Relaxed structures from a DFT study of the aqueous equilibrium [Cu(H2O)6]²⁺ + C5H5N ⇌ [Cu(C5H5N)(H2O)4]²⁺ + 2 H2O; ligand, in any protonation state: pyridine

They can include metastable forms and fragments. Learned potentials proposed many of the starting structures.

A dissolved species (5 C, 1 Cu, 15 H, 1 N and 5 O atoms, charge +2, doublet), relaxed in B3LYP-D4 in a continuum of water:
27
pbc="F F F"
Cu -0.022 -0.737 -0.936
C 0.474 1.719 0.521
C 0.494 2.596 1.601
C -0.019 2.167 2.827
C -0.535 0.874 2.93
C -0.519 0.052 1.807
N -0.024 0.473 0.629
H 0.863 2.012 -0.456
H 0.907 3.598 1.473
H -0.017 2.834 3.692
H -0.947 0.496 3.867
H -0.909 -0.966 1.843
O -0.813 0.721 -2.26
O -2.14 -1.471 -0.496
O 2.084 -0.118 -1.561
O 0.779 -2.378 0.149
O -0.066 -2 -2.514
H -2.73 -0.801 -0.115
H 2.684 0.063 -0.819
H -1.535 1.235 -1.864
H 0.646 -2.662 -2.497
H 0.097 -2.854 0.651
H -0.148 1.38 -2.522
H 0.008 -1.553 -3.374
H 2.53 -0.809 -2.076
H 1.441 -2.116 0.81
H -2.583 -1.756 -1.311

A dissolved species (5 C, 1 Cu, 13 H, 1 N and 4 O atoms, charge +2, doublet), relaxed in B3LYP-D4 in a continuum of water:
24
pbc="F F F"
Cu 1.153 -0.588 0.296
C -1.42 0.183 -0.8
C -2.635 0.857 -0.875
C -2.948 1.796 0.112
C -2.034 2.029 1.142
C -0.838 1.319 1.153
N -0.546 0.417 0.196
H -1.13 -0.56 -1.545
H -3.319 0.644 -1.697
H -3.894 2.34 0.078
H -2.238 2.752 1.933
H -0.092 1.468 1.936
O 0.177 -2.25 0.944
O 1.485 -1.124 -1.848
O 2.21 1.152 0.273
O 2.901 -1.504 0.745
H 0.583 -3.087 0.66
H -0.762 -2.315 0.7
H 0.926 -1.856 -2.156
H 1.299 -0.396 -2.463
H 3.144 1.031 0.035
H 1.869 1.838 -0.325
H 2.859 -2.115 1.501
H 3.248 -2.03 0.004

A dissolved species (5 C, 1 Cu, 11 H, 1 N and 3 O atoms, charge +2, doublet), relaxed in B3LYP-D4 in a continuum of water:
21
pbc="F F F"
Cu -0.178 -1.515 0.086
C -1.078 1.21 0.332
C -0.999 2.598 0.3
C 0.207 3.197 -0.072
C 1.298 2.389 -0.4
C 1.151 1.007 -0.345
N -0.018 0.442 0.014
H -1.997 0.693 0.613
H -1.875 3.193 0.564
H 0.296 4.286 -0.105
H 2.258 2.816 -0.697
H 1.974 0.332 -0.589
O -0.351 -3.494 0.149
O -1.412 -1.496 -1.481
O 0.823 -1.583 1.81
H -1.429 -2.288 -2.048
H -0.42 -3.961 -0.702
H 1.314 -0.779 2.054
H 1.444 -2.324 1.926
H -1.313 -0.737 -2.082
H 0.304 -3.988 0.673

A dissolved species (5 C, 1 Cu, 15 H, 1 N and 5 O atoms, charge +2, doublet), relaxed in B3LYP-D4 in a continuum of water:
27
pbc="F F F"
Cu -0.711 0.269 0.881
C 1.815 -0.033 -0.521
C 2.682 -0.392 -1.549
C 2.159 -1.007 -2.688
C 0.784 -1.24 -2.761
C -0.021 -0.855 -1.693
N 0.492 -0.265 -0.597
H 2.18 0.451 0.386
H 3.749 -0.189 -1.448
H 2.815 -1.301 -3.511
H 0.33 -1.716 -3.631
H -1.099 -1.018 -1.706
O -1.928 0.794 2.409
O -1.977 1.3 -0.469
O -2.088 -1.557 0.753
O 0.358 2.229 1.367
O 0.4 -0.838 2.314
H -2.573 1.917 -0.012
H -1.593 -2.381 0.619
H 1.362 -0.711 2.319
H 0.807 2.62 0.6
H -2.125 1.745 2.448
H -2.693 -1.508 -0.004
H 1.058 2.119 2.03
H -2.789 0.344 2.373
H 0.11 -0.617 3.215
H -1.505 1.841 -1.124

A dissolved species with 12 outer waters (5 C, 1 Cu, 39 H, 1 N and 17 O atoms, charge +2, doublet), relaxed in B3LYP-D4 in a continuum of water:
63
pbc="F F F"
Cu -0.389 -0.614 0.368
C 1.756 -2.25 -0.746
C 2.469 -2.986 -1.687
C 1.93 -3.147 -2.966
C 0.694 -2.566 -3.254
C 0.04 -1.847 -2.258
N 0.565 -1.695 -1.03
H 2.147 -2.093 0.259
H 3.432 -3.42 -1.414
H 2.468 -3.718 -3.727
H 0.233 -2.663 -4.238
H -0.924 -1.378 -2.444
O -1.27 0.503 1.832
O -1.584 0.728 -1.237
O -1.964 -1.95 0.401
O 1.223 0.649 0.417
O 0.525 -2.026 2.146
H -1.944 1.474 -0.719
H -1.59 -2.869 0.415
H 1.353 -1.563 2.379
H 0.983 1.612 0.336
H -1.593 1.381 1.485
H -2.545 -1.844 -0.4
H 1.725 0.524 1.266
H -2.058 0.037 2.207
H -0.028 -1.973 2.963
H -0.928 1.144 -1.851
O 0.201 0.807 4.164
H 0.052 1.647 4.623
H -0.33 0.851 3.334
O -1.968 2.785 0.661
H -1.08 3.152 0.416
H -2.491 3.51 1.034
O 2.391 0.032 2.75
H 1.761 0.408 3.411
H 3.281 0.289 3.032
O 2.694 0.77 -1.985
H 2.287 0.594 -1.108
H 2.875 -0.105 -2.361
O 0.533 3.173 -0.193
H 0.476 2.955 -1.153
H 1.206 3.889 -0.099
O -0.512 -4.19 0.779
H -0.878 -4.84 1.397
H 0.037 -3.588 1.33
O 0.333 2 -2.673
H 1.2 1.533 -2.62
H 0.24 2.343 -3.592
O -3.168 -1.206 2.735
H -2.962 -1.659 1.885
H -4.128 -1.083 2.764
O -1.006 -1.745 4.434
H -0.645 -0.847 4.585
H -1.864 -1.588 3.986
O 2.415 5.161 0.072
H 3.315 4.804 0.145
H 2.301 5.696 0.873
O 0.052 2.955 -5.251
H -0.788 2.686 -5.658
H 0.046 3.924 -5.302
O -3.418 -1.221 -1.73
H -2.868 -0.401 -1.693
H -4.317 -0.942 -1.498

A dissolved species with 12 outer waters (5 C, 1 Cu, 37 H, 1 N and 16 O atoms, charge +2, doublet), relaxed in B3LYP-D4 in a continuum of water:
60
pbc="F F F"
Cu -0.615 0.313 1.337
C -3.149 1.23 0.199
C -4.271 2.035 0.028
C -4.403 3.184 0.811
C -3.404 3.488 1.739
C -2.309 2.636 1.85
N -2.19 1.531 1.092
H -3.009 0.319 -0.383
H -5.025 1.758 -0.71
H -5.273 3.835 0.7
H -3.465 4.373 2.374
H -1.503 2.835 2.558
O -1.815 -1.246 1.783
O -0.373 -0.247 -0.886
O 0.612 1.895 1.308
O 0.913 -0.788 2.021
H -1.8 -1.887 1.029
H -2.763 -1.042 1.997
H -0.823 -1.117 -0.958
H -0.843 0.387 -1.484
H 1.577 1.649 1.23
H 0.443 2.48 0.524
H 0.644 -1.676 2.379
H 1.619 -0.99 1.357
O 2.779 2.249 -1.708
H 2.563 1.325 -2.008
H 3.401 2.612 -2.355
O -1.346 -2.77 -0.41
H -0.483 -3.231 -0.264
H -1.922 -3.396 -0.873
O 2.006 -1.573 -4.565
H 1.323 -1.228 -5.161
H 1.809 -2.521 -4.497
O 0.44 -3.334 2.828
H 0.657 -3.666 1.925
H -0.505 -3.52 2.942
O 2.058 -0.31 -2.114
H 2.008 -0.768 -2.985
H 1.141 -0.312 -1.74
O 3.21 1.355 0.899
H 3.228 1.74 -0.006
H 3.224 0.391 0.746
O 5.378 -2.27 0.618
H 5.964 -1.514 0.782
H 5.787 -2.736 -0.129
O 0.379 3.302 -0.992
H 1.276 3.049 -1.331
H 0.356 4.271 -0.985
O 1.137 -3.727 0.196
H 1.561 -4.497 -0.209
H 1.789 -2.983 0.136
O -1.352 1.752 -2.459
H -0.771 2.409 -2.006
H -1.008 1.694 -3.362
O 2.784 -1.518 0.191
H 3.731 -1.776 0.303
H 2.674 -1.15 -0.721
O -4.321 -0.656 2.586
H -4.897 -0.231 1.931
H -4.83 -1.418 2.904
